Relaxed structures: Pnma GeSe(100) on P-3m1 SrMg2N2(10-11)

3 cells of GeSe(100) on 2 of SrMg2N2(10-11), with [010] along [1-210]; the film is strained by +3.0% and −4.8% in the plane and +0.6% along its normal. The learned potential PET-MAD placed the film on the substrate, for up to three pairs of terminations. DFT then relaxed up to 6 Å on each side of the interface, with the rest of the substrate held and the rest of the film rigid, and the same atoms of each slab alone.

The interface (30 Ge, 28 Mg, 28 N, 30 Se and 14 Sr atoms), relaxed in r2SCAN+rVV10:
130
Lattice="3.6027 0 0 0 14.1214 0 0 0 60.48" pbc="T T F"
Mg 3.599 2.776 7.565
Mg 1.798 9.836 7.565
Sr 0.003 5.916 8.026
Sr 1.804 12.977 8.026
N 1.799 3.717 8.072
N 3.6 10.777 8.072
N 3.601 0.815 8.476
N 1.8 7.876 8.476
Mg 1.798 1.743 9.156
Mg 3.599 8.803 9.156
Mg 1.8 4.224 10.151
Mg 3.602 11.285 10.151
N 3.602 5.171 10.841
N 1.801 12.232 10.841
Sr 0 0.129 11.031
Sr 1.801 7.19 11.031
N 1.801 2.227 11.21
N 0 9.288 11.21
Mg 3.602 3.183 11.849
Mg 1.8 10.244 11.849
Mg 0 5.589 12.983
Mg 1.801 12.649 12.983
N 1.801 6.551 13.668
N 0 13.612 13.668
Sr 1.801 1.546 13.815
Sr 0 8.607 13.815
N 0 3.601 13.962
N 1.801 10.662 13.962
Mg 1.801 4.564 14.647
Mg 0 11.625 14.647
Mg 1.801 6.967 15.782
Mg 0 14.028 15.782
N 1.801 0.87 16.467
N 0 7.93 16.467
Sr 0 2.925 16.614
Sr 1.801 9.985 16.614
N 1.801 4.98 16.761
N 0 12.041 16.761
Mg 0 5.943 17.446
Mg 1.801 13.004 17.446
Mg 1.801 1.285 18.581
Mg 0 8.346 18.581
N 0 2.248 19.266
N 1.801 9.309 19.266
Sr 1.801 4.303 19.413
Sr 0 11.364 19.413
N 0 6.359 19.56
N 1.801 13.419 19.56
Mg 0 0.261 20.244
Mg 1.801 7.322 20.244
Mg 0 2.664 21.362
Mg 1.801 9.732 21.415
N 1.801 3.621 21.992
Sr 3.602 5.737 22.136
N 0 10.676 22.089
N 0 0.714 22.347
N 1.801 7.689 22.328
Sr 1.802 12.813 22.396
Mg 1.801 1.604 23.048
Mg 0 8.528 23.064
Mg 1.8 4.182 23.954
Mg 0.001 10.945 24.133
N 3.602 5.077 24.673
N 1.8 2.471 25.11
N 0.001 8.918 25.124
N 1.802 11.709 25.067
Sr 1.8 6.838 25.395
Mg 1.802 9.751 25.671
Mg 3.601 3.393 25.808
Ge 1.798 1.018 26.108
Sr 0 12.626 26.58
Se 3.596 1.589 27.961
Ge 1.792 4.257 28.191
Se 3.593 6.026 28.433
Ge 1.786 8.662 28.388
Se 3.588 10.36 28.633
Se 1.789 13.143 29.925
Ge 3.593 1.77 30.558
Se 1.791 3.583 30.583
Se 1.789 8.22 30.826
Ge 3.59 11.718 30.886
Ge 3.591 6.469 30.993
Ge 1.791 0.821 33.61
Ge 1.791 5.528 33.61
Ge 1.791 10.235 33.61
Se 3.59 3.8 33.888
Se 3.59 8.508 33.888
Se 3.59 13.215 33.888
Se 1.791 1.448 36.121
Se 1.791 6.156 36.121
Se 1.791 10.863 36.121
Ge 3.591 3.177 36.398
Ge 3.591 7.885 36.398
Ge 3.591 12.592 36.398
Ge 1.788 4.319 39.094
Ge 1.788 9.026 39.094
Ge 1.788 13.734 39.094
Se 3.591 1.34 39.379
Se 3.591 6.047 39.379
Se 3.591 10.754 39.379
Se 1.788 3.69 41.6
Se 1.788 8.397 41.6
Se 1.788 13.104 41.6
Ge 3.591 1.962 41.886
Ge 3.591 6.669 41.886
Ge 3.591 11.376 41.886
Ge 1.791 0.821 44.583
Ge 1.791 5.528 44.583
Ge 1.791 10.235 44.583
Se 3.59 3.8 44.861
Se 3.59 8.508 44.861
Se 3.59 13.215 44.861
Se 1.791 1.448 47.094
Se 1.791 6.156 47.094
Se 1.791 10.863 47.094
Ge 3.591 3.177 47.372
Ge 3.591 7.885 47.372
Ge 3.591 12.592 47.372
Ge 1.784 4.31 50.2
Ge 1.784 9.018 50.2
Ge 1.784 13.725 50.2
Se 3.585 1.347 50.429
Se 3.585 6.054 50.429
Se 3.585 10.761 50.429
Se 1.783 3.685 52.681
Se 1.783 8.393 52.681
Se 1.783 13.1 52.681
Ge 3.584 1.943 52.913
Ge 3.584 6.65 52.913
Ge 3.584 11.357 52.913

The strained slab of Pnma GeSe(100) alone (30 Ge and 30 Se atoms), relaxed in r2SCAN+rVV10:
60
Lattice="3.6027 0 0 0 14.1214 0 0 0 38.4" pbc="T T F"
Ge 1.787 4.322 6.805
Ge 1.787 9.03 6.806
Ge 1.787 13.737 6.806
Se 3.589 1.355 7.022
Se 3.589 6.061 7.023
Se 3.589 10.77 7.023
Se 1.788 3.72 9.281
Se 1.788 8.427 9.281
Se 1.787 13.133 9.281
Ge 3.589 1.975 9.511
Ge 3.589 6.682 9.512
Ge 3.589 11.389 9.513
Ge 1.788 0.834 12.321
Ge 1.788 5.541 12.321
Ge 1.788 10.248 12.321
Se 3.587 3.814 12.599
Se 3.587 8.521 12.599
Se 3.587 13.228 12.599
Se 1.788 1.462 14.831
Se 1.788 6.169 14.831
Se 1.788 10.876 14.831
Ge 3.588 3.191 15.109
Ge 3.588 7.898 15.109
Ge 3.588 12.605 15.109
Ge 1.785 4.332 17.804
Ge 1.785 9.04 17.804
Ge 1.785 13.747 17.804
Se 3.587 1.353 18.09
Se 3.587 6.06 18.09
Se 3.587 10.767 18.09
Se 1.785 3.704 20.311
Se 1.785 8.411 20.311
Se 1.785 13.118 20.311
Ge 3.588 1.975 20.596
Ge 3.588 6.682 20.596
Ge 3.588 11.389 20.596
Ge 1.788 0.834 23.294
Ge 1.788 5.541 23.294
Ge 1.788 10.248 23.294
Se 3.587 3.814 23.572
Se 3.587 8.521 23.572
Se 3.587 13.228 23.572
Se 1.788 1.462 25.805
Se 1.788 6.169 25.805
Se 1.788 10.876 25.805
Ge 3.588 3.191 26.082
Ge 3.588 7.898 26.082
Ge 3.588 12.605 26.082
Ge 1.781 4.324 28.911
Ge 1.781 9.031 28.911
Ge 1.781 13.738 28.911
Se 3.582 1.36 29.139
Se 3.582 6.067 29.139
Se 3.582 10.775 29.139
Se 1.78 3.699 31.392
Se 1.78 8.406 31.392
Se 1.78 13.113 31.392
Ge 3.581 1.956 31.624
Ge 3.581 6.664 31.624
Ge 3.581 11.371 31.624
